Relaxed surfaces of Zr5TaC6 (C2/m)

Miller indices refer to the conventional cell with roughly a = 5.7 Å, b = 9.9 Å, c = 5.7 Å, beta = 109.5°. A slab's termination, or an adsorbate's site, needn't be the most stable one. Unless it was free, the lattice is the bulk crystal's, which may come from another functional.

A (10-1) slab with O added as an adsorbate (24 C, 1 O, 4 Ta and 20 Zr atoms), relaxed in RPBE with the first 24 atoms held:
49
Lattice="6.6284 0 0 0 9.9428 0 0 0 22.136" pbc="T T F"
C 3.325 0 6.254
C 0.052 3.371 6.286
C 3.265 3.372 6.298
C 0.052 6.572 6.286
C 3.265 6.571 6.298
C 6.621 0 6.358
Zr 1.656 1.677 6.371
Zr 4.974 1.663 6.373
Zr 4.971 4.971 6.396
Zr 1.656 8.266 6.371
Zr 4.974 8.28 6.373
Ta 1.659 4.971 6.513
Ta 0.005 0 8.641
C 1.621 1.619 8.623
C 5.006 1.625 8.618
C 1.66 4.971 8.603
C 1.621 8.324 8.623
C 5.006 8.318 8.618
Zr 3.312 0 8.651
Zr 3.326 3.3 8.677
Zr 6.618 3.31 8.674
C 4.969 4.971 8.692
Zr 3.326 6.643 8.677
Zr 6.618 6.633 8.674
C 0.002 0.002 10.946
Zr 1.648 8.26 10.939
Zr 4.983 8.286 10.95
C 3.313 0 11.029
Zr 1.646 1.674 10.959
Zr 4.98 1.682 10.975
C 3.346 3.349 11.012
C 6.598 3.341 11.017
Zr 1.659 4.967 10.981
Ta 4.966 4.966 11.01
C 3.345 6.588 11
C 6.599 6.596 11.006
Ta 3.276 9.882 13.108
C 4.978 5.042 13.219
Zr 3.323 6.635 13.248
Zr 6.618 6.628 13.248
Zr 0.041 9.898 13.215
C 1.697 1.598 13.337
Zr 0.009 3.316 13.307
Zr 3.303 3.305 13.309
C 1.712 8.346 13.347
C 4.918 8.315 13.323
C 1.645 4.934 13.372
C 4.9 1.528 13.495
O 4.966 2.461 14.55

A (10-1) slab with O added as an adsorbate (24 C, 1 O, 4 Ta and 20 Zr atoms), relaxed in RPBE with the first 24 atoms held:
49
Lattice="6.6284 0 0 0 9.9428 0 0 0 22.136" pbc="T T F"
C 3.325 0 6.254
C 0.052 3.371 6.286
C 3.265 3.372 6.298
C 0.052 6.572 6.286
C 3.265 6.571 6.298
C 6.621 0 6.358
Zr 1.656 1.677 6.371
Zr 4.974 1.663 6.373
Zr 4.971 4.971 6.396
Zr 1.656 8.266 6.371
Zr 4.974 8.28 6.373
Ta 1.659 4.971 6.513
Ta 0.005 0 8.641
C 1.621 1.619 8.623
C 5.006 1.625 8.618
C 1.66 4.971 8.603
C 1.621 8.324 8.623
C 5.006 8.318 8.618
Zr 3.312 0 8.651
Zr 3.326 3.3 8.677
Zr 6.618 3.31 8.674
C 4.969 4.971 8.692
Zr 3.326 6.643 8.677
Zr 6.618 6.633 8.674
C 0.006 0.006 10.932
Zr 1.643 8.284 10.94
C 3.308 0.006 11.016
Zr 1.644 1.679 10.956
Zr 4.981 1.668 10.968
C 3.351 3.361 11.008
C 6.599 3.355 11.013
Ta 4.971 4.942 10.99
Zr 1.663 4.977 10.985
C 3.354 6.59 11.019
C 6.592 6.596 11.023
Zr 4.981 8.279 10.951
Ta 3.325 0.015 13.106
Zr 6.623 0.017 13.224
Zr 0.032 6.696 13.246
C 4.904 1.525 13.289
C 1.701 1.637 13.323
Zr 0.021 3.316 13.306
Zr 3.313 3.293 13.303
Zr 3.288 6.707 13.25
C 4.921 8.362 13.324
C 1.651 4.97 13.367
C 4.981 5.052 13.397
C 1.698 8.346 13.352
O 4.98 4.159 14.508

A (10-1) slab with OH added as an adsorbate (24 C, 1 H, 1 O, 4 Ta and 20 Zr atoms), relaxed in RPBE with the first 24 atoms held:
50
Lattice="6.6284 0 0 0 9.9428 0 0 0 22.136" pbc="T T F"
C 3.325 0 6.254
C 0.052 3.371 6.286
C 3.265 3.372 6.298
C 0.052 6.572 6.286
C 3.265 6.571 6.298
C 6.621 0 6.358
Zr 1.656 1.677 6.371
Zr 4.974 1.663 6.373
Zr 4.971 4.971 6.396
Zr 1.656 8.266 6.371
Zr 4.974 8.28 6.373
Ta 1.659 4.971 6.513
Ta 0.005 0 8.641
C 1.621 1.619 8.623
C 5.006 1.625 8.618
C 1.66 4.971 8.603
C 1.621 8.324 8.623
C 5.006 8.318 8.618
Zr 3.312 0 8.651
Zr 3.326 3.3 8.677
Zr 6.618 3.31 8.674
C 4.969 4.971 8.692
Zr 3.326 6.643 8.677
Zr 6.618 6.633 8.674
C 0.003 0.002 10.931
C 3.31 0.005 11.027
Zr 1.661 1.692 10.978
Zr 4.964 1.681 10.984
C 6.593 3.344 11.025
C 3.357 3.361 10.971
Ta 4.939 4.944 11.016
Zr 1.674 4.956 11.008
C 3.348 6.585 11.013
C 6.601 6.604 11.006
Zr 1.648 8.272 10.953
Zr 4.981 8.282 10.957
Ta 3.312 9.933 13.118
Zr 0 0.005 13.23
C 1.692 1.579 13.33
C 4.928 1.577 13.339
Zr 6.618 3.314 13.269
C 4.992 4.986 13.251
Zr 6.626 6.626 13.253
Zr 3.314 6.651 13.266
C 1.71 8.342 13.325
C 4.912 8.34 13.336
C 1.617 4.99 13.361
Zr 3.307 3.283 13.63
O 3.355 3.33 15.628
H 3.591 2.761 16.369

A (10-1) slab with OH added as an adsorbate (24 C, 1 H, 1 O, 4 Ta and 20 Zr atoms), relaxed in RPBE with the first 24 atoms held:
50
Lattice="6.6284 0 0 0 9.9428 0 0 0 22.136" pbc="T T F"
C 3.325 0 6.254
C 0.052 3.371 6.286
C 3.265 3.372 6.298
C 0.052 6.572 6.286
C 3.265 6.571 6.298
C 6.621 0 6.358
Zr 1.656 1.677 6.371
Zr 4.974 1.663 6.373
Zr 4.971 4.971 6.396
Zr 1.656 8.266 6.371
Zr 4.974 8.28 6.373
Ta 1.659 4.971 6.513
Ta 0.005 0 8.641
C 1.621 1.619 8.623
C 5.006 1.625 8.618
C 1.66 4.971 8.603
C 1.621 8.324 8.623
C 5.006 8.318 8.618
Zr 3.312 0 8.651
Zr 3.326 3.3 8.677
Zr 6.618 3.31 8.674
C 4.969 4.971 8.692
Zr 3.326 6.643 8.677
Zr 6.618 6.633 8.674
C 0.01 0.002 10.929
Zr 4.982 8.283 10.936
C 3.303 0 11.012
Zr 1.646 1.693 10.981
Zr 4.979 1.679 10.987
C 6.593 3.349 11.041
C 3.354 3.357 11.033
Ta 4.965 4.947 11.027
Zr 1.661 4.959 11.01
C 3.338 6.598 10.999
C 6.606 6.606 11.003
Zr 1.646 8.27 10.952
Ta 3.325 9.932 13.102
C 4.905 1.458 13.243
C 4.979 5.085 13.165
Zr 6.618 6.649 13.245
Zr 3.319 6.66 13.249
Zr 0.004 9.93 13.211
C 1.702 8.332 13.317
C 4.923 8.325 13.323
C 1.706 1.622 13.358
Zr 3.359 3.3 13.417
Zr 6.593 3.324 13.412
C 1.647 4.936 13.392
O 4.983 3.306 15.093
H 4.982 2.418 15.494

A (10-1) slab (24 C, 4 Ta and 20 Zr atoms), relaxed in RPBE with the first 24 atoms held:
48
Lattice="6.6284 0 0 0 9.9428 0 0 0 22.136" pbc="T T F"
C 3.325 0 6.254
C 0.052 3.371 6.286
C 3.265 3.372 6.298
C 0.052 6.572 6.286
C 3.265 6.571 6.298
C 6.621 0 6.358
Zr 1.656 1.677 6.371
Zr 4.974 1.663 6.373
Zr 4.971 4.971 6.396
Zr 1.656 8.266 6.371
Zr 4.974 8.28 6.373
Ta 1.659 4.971 6.513
Ta 0.005 0 8.641
C 1.621 1.619 8.623
C 5.006 1.625 8.618
C 1.66 4.971 8.603
C 1.621 8.324 8.623
C 5.006 8.318 8.618
Zr 3.312 0 8.651
Zr 3.326 3.3 8.677
Zr 6.618 3.31 8.674
C 4.969 4.971 8.692
Zr 3.326 6.643 8.677
Zr 6.618 6.633 8.674
C 0.003 0 10.941
C 3.312 0 11.028
Zr 1.646 1.672 10.956
Zr 4.983 1.661 10.959
C 6.595 3.347 11.015
C 3.351 3.353 11.011
Zr 1.66 4.972 10.982
Ta 4.967 4.971 10.991
C 3.35 6.59 11.01
C 6.595 6.596 11.014
Zr 1.646 8.271 10.956
Zr 4.983 8.282 10.959
Ta 3.314 -0.001 13.119
Zr 0.002 0 13.236
C 1.708 1.6 13.336
C 4.921 1.602 13.349
Zr 3.316 3.294 13.262
Zr 6.627 3.309 13.261
C 4.98 4.972 13.275
Zr 3.316 6.648 13.262
Zr 6.627 6.632 13.26
C 1.707 8.344 13.337
C 4.92 8.342 13.349
C 1.647 4.972 13.382

A (131) slab with O added as an adsorbate (24 C, 1 O, 4 Ta and 20 Zr atoms), relaxed in RPBE with the first 24 atoms held:
49
Lattice="7.4111 0 0 -2.9655 8.8937 0 0 0 22.1376" pbc="T T F"
C 2.204 0.813 6.292
C -0.671 2.251 6.306
C 3.633 3.68 6.289
C 0.755 5.118 6.289
C 2.22 8.156 6.268
Zr 0.008 0.019 6.375
Zr 4.428 1.494 6.392
Zr -1.462 4.438 6.38
Zr 2.955 5.91 6.373
C -2.22 6.668 6.362
Zr -0.005 7.411 6.375
Ta 1.483 2.965 6.513
C 1.482 2.965 8.602
C -1.496 4.494 8.627
C 3.013 5.948 8.624
Ta 5.183 6.674 8.642
C -0.049 7.396 8.62
C 4.458 8.844 8.63
Zr 2.227 0.727 8.674
C 4.448 1.482 8.684
Zr 6.654 2.215 8.679
Zr 3.72 3.71 8.676
Zr 0.739 5.204 8.673
Zr 2.221 8.154 8.658
C 5.179 6.677 10.946
Zr 0.002 0.001 10.975
C 2.262 0.76 11.012
Ta 4.446 1.494 10.979
C 6.617 2.204 11.002
Zr 1.485 2.945 10.957
C 3.714 3.656 11.01
Zr 5.902 4.447 10.963
C 0.741 5.19 11.033
Zr 2.992 5.931 10.978
Zr -0.008 7.427 10.962
C 2.205 8.2 11.015
Ta 0.669 5.164 13.107
Zr 2.178 8.204 13.247
Zr 2.213 0.747 13.259
C 4.424 1.493 13.28
Zr -0.729 2.245 13.25
C 1.465 3.026 13.342
Zr 3.686 3.702 13.294
C -1.344 4.436 13.299
Zr -2.212 6.675 13.285
C -0.014 7.354 13.334
C 2.844 5.91 13.444
C 4.442 8.888 13.356
O 3.685 5.582 14.53

A (131) slab with O added as an adsorbate (24 C, 1 O, 4 Ta and 20 Zr atoms), relaxed in RPBE with the first 24 atoms held:
49
Lattice="7.4111 0 0 -2.9655 8.8937 0 0 0 22.1376" pbc="T T F"
C 2.204 0.813 6.292
C -0.671 2.251 6.306
C 3.633 3.68 6.289
C 0.755 5.118 6.289
C 2.22 8.156 6.268
Zr 0.008 0.019 6.375
Zr 4.428 1.494 6.392
Zr -1.462 4.438 6.38
Zr 2.955 5.91 6.373
C -2.22 6.668 6.362
Zr -0.005 7.411 6.375
Ta 1.483 2.965 6.513
C 1.482 2.965 8.602
C -1.496 4.494 8.627
C 3.013 5.948 8.624
Ta 5.183 6.674 8.642
C -0.049 7.396 8.62
C 4.458 8.844 8.63
Zr 2.227 0.727 8.674
C 4.448 1.482 8.684
Zr 6.654 2.215 8.679
Zr 3.72 3.71 8.676
Zr 0.739 5.204 8.673
Zr 2.221 8.154 8.658
C 5.183 6.669 10.944
C 2.266 0.758 11.03
Ta 4.462 1.504 11.007
C 6.614 2.201 11.012
Zr 1.475 2.946 10.963
C 3.708 3.652 11.009
Zr 5.912 4.439 10.967
C 0.74 5.184 11.023
Zr 2.983 5.924 10.951
Zr -0.001 7.431 10.956
C 2.21 8.201 11.019
Zr 4.439 8.888 10.971
Ta 0.723 5.189 13.11
Zr -2.199 6.645 13.229
Zr 2.162 0.711 13.253
Zr -0.739 2.25 13.304
C 1.459 3.016 13.337
Zr 3.655 3.711 13.3
C -1.367 4.534 13.287
C 2.893 5.884 13.334
C 0.012 7.327 13.328
Zr 2.221 8.06 13.255
C 4.41 1.425 13.363
C 4.444 8.889 13.369
O 4.795 2.194 14.501

A (131) slab with OH added as an adsorbate (24 C, 1 H, 1 O, 4 Ta and 20 Zr atoms), relaxed in RPBE with the first 24 atoms held:
50
Lattice="7.4111 0 0 -2.9655 8.8937 0 0 0 22.1376" pbc="T T F"
C 2.204 0.813 6.292
C -0.671 2.251 6.306
C 3.633 3.68 6.289
C 0.755 5.118 6.289
C 2.22 8.156 6.268
Zr 0.008 0.019 6.375
Zr 4.428 1.494 6.392
Zr -1.462 4.438 6.38
Zr 2.955 5.91 6.373
C -2.22 6.668 6.362
Zr -0.005 7.411 6.375
Ta 1.483 2.965 6.513
C 1.482 2.965 8.602
C -1.496 4.494 8.627
C 3.013 5.948 8.624
Ta 5.183 6.674 8.642
C -0.049 7.396 8.62
C 4.458 8.844 8.63
Zr 2.227 0.727 8.674
C 4.448 1.482 8.684
Zr 6.654 2.215 8.679
Zr 3.72 3.71 8.676
Zr 0.739 5.204 8.673
Zr 2.221 8.154 8.658
Zr 7.408 -0.001 10.98
C 2.275 0.766 11.023
Ta 4.438 1.516 11.028
C 6.613 2.21 11.018
Zr 1.505 2.958 10.987
C 3.723 3.651 10.975
Zr 5.897 4.435 10.984
C 0.745 5.186 11.031
Zr 2.988 5.909 10.98
C 5.181 6.667 10.961
Zr -0.001 7.427 10.96
C 2.212 8.196 10.999
Ta 0.726 5.19 13.124
Zr -2.205 6.669 13.247
Zr 2.227 0.737 13.268
C 4.448 1.465 13.252
Zr -0.726 2.246 13.271
C 1.44 3.036 13.337
C -1.368 4.493 13.331
C 2.882 5.925 13.336
C 0.013 7.35 13.332
Zr 2.211 8.13 13.255
C 0.014 0.001 13.358
Zr 3.672 3.722 13.614
O 3.754 3.68 15.611
H 3.276 4.01 16.38

A (131) slab with OH added as an adsorbate (24 C, 1 H, 1 O, 4 Ta and 20 Zr atoms), relaxed in RPBE with the first 24 atoms held:
50
Lattice="7.4111 0 0 -2.9655 8.8937 0 0 0 22.1376" pbc="T T F"
C 2.204 0.813 6.292
C -0.671 2.251 6.306
C 3.633 3.68 6.289
C 0.755 5.118 6.289
C 2.22 8.156 6.268
Zr 0.008 0.019 6.375
Zr 4.428 1.494 6.392
Zr -1.462 4.438 6.38
Zr 2.955 5.91 6.373
C -2.22 6.668 6.362
Zr -0.005 7.411 6.375
Ta 1.483 2.965 6.513
C 1.482 2.965 8.602
C -1.496 4.494 8.627
C 3.013 5.948 8.624
Ta 5.183 6.674 8.642
C -0.049 7.396 8.62
C 4.458 8.844 8.63
Zr 2.227 0.727 8.674
C 4.448 1.482 8.684
Zr 6.654 2.215 8.679
Zr 3.72 3.71 8.676
Zr 0.739 5.204 8.673
Zr 2.221 8.154 8.658
Zr 5.913 4.442 10.943
C 5.175 6.673 10.948
Zr 0.005 0.003 11.007
C 2.278 0.753 11.038
Ta 4.446 1.455 11.03
C 6.642 2.206 11.008
Zr 1.49 2.94 10.976
C 3.714 3.679 11.001
C 0.742 5.181 11.02
Zr 2.971 5.954 10.968
Zr 0.001 7.438 10.987
C 2.206 8.215 11.025
Ta 0.723 5.184 13.109
C 4.494 1.592 13.166
Zr 3.692 3.726 13.244
Zr 5.187 6.644 13.229
C -0.029 7.208 13.245
Zr -0.722 2.254 13.262
C 1.485 3.004 13.349
C -1.415 4.464 13.33
C 2.88 5.925 13.339
Zr 2.268 0.728 13.407
Zr 2.172 8.165 13.411
C -2.958 8.89 13.386
O 3.701 0.006 15.094
H 0.341 8.103 15.492

A (131) slab (24 C, 4 Ta and 20 Zr atoms), relaxed in RPBE with the first 24 atoms held:
48
Lattice="7.4111 0 0 -2.9655 8.8937 0 0 0 22.1376" pbc="T T F"
C 2.204 0.813 6.292
C -0.671 2.251 6.306
C 3.633 3.68 6.289
C 0.755 5.118 6.289
C 2.22 8.156 6.268
Zr 0.008 0.019 6.375
Zr 4.428 1.494 6.392
Zr -1.462 4.438 6.38
Zr 2.955 5.91 6.373
C -2.22 6.668 6.362
Zr -0.005 7.411 6.375
Ta 1.483 2.965 6.513
C 1.482 2.965 8.602
C -1.496 4.494 8.627
C 3.013 5.948 8.624
Ta 5.183 6.674 8.642
C -0.049 7.396 8.62
C 4.458 8.844 8.63
Zr 2.227 0.727 8.674
C 4.448 1.482 8.684
Zr 6.654 2.215 8.679
Zr 3.72 3.71 8.676
Zr 0.739 5.204 8.673
Zr 2.221 8.154 8.658
Zr 0.002 0 10.979
C 2.271 0.758 11.018
Ta 4.45 1.479 10.994
C 6.62 2.206 11.013
Zr 1.483 2.949 10.964
C 3.719 3.66 11.011
Zr 5.914 4.444 10.961
C 0.74 5.189 11.037
Zr 2.979 5.939 10.959
C 5.186 6.672 10.953
Zr -0.005 7.427 10.963
C 2.21 8.203 11.006
Ta 0.739 5.188 13.125
Zr -2.207 6.66 13.246
Zr 2.227 0.744 13.263
C 4.444 1.486 13.28
Zr -0.733 2.244 13.265
Zr 3.685 3.715 13.257
C -1.411 4.473 13.348
C 2.896 5.903 13.333
C 0.018 7.341 13.345
Zr 2.214 8.136 13.262
C 1.468 3.035 13.35
C -2.964 8.891 13.371
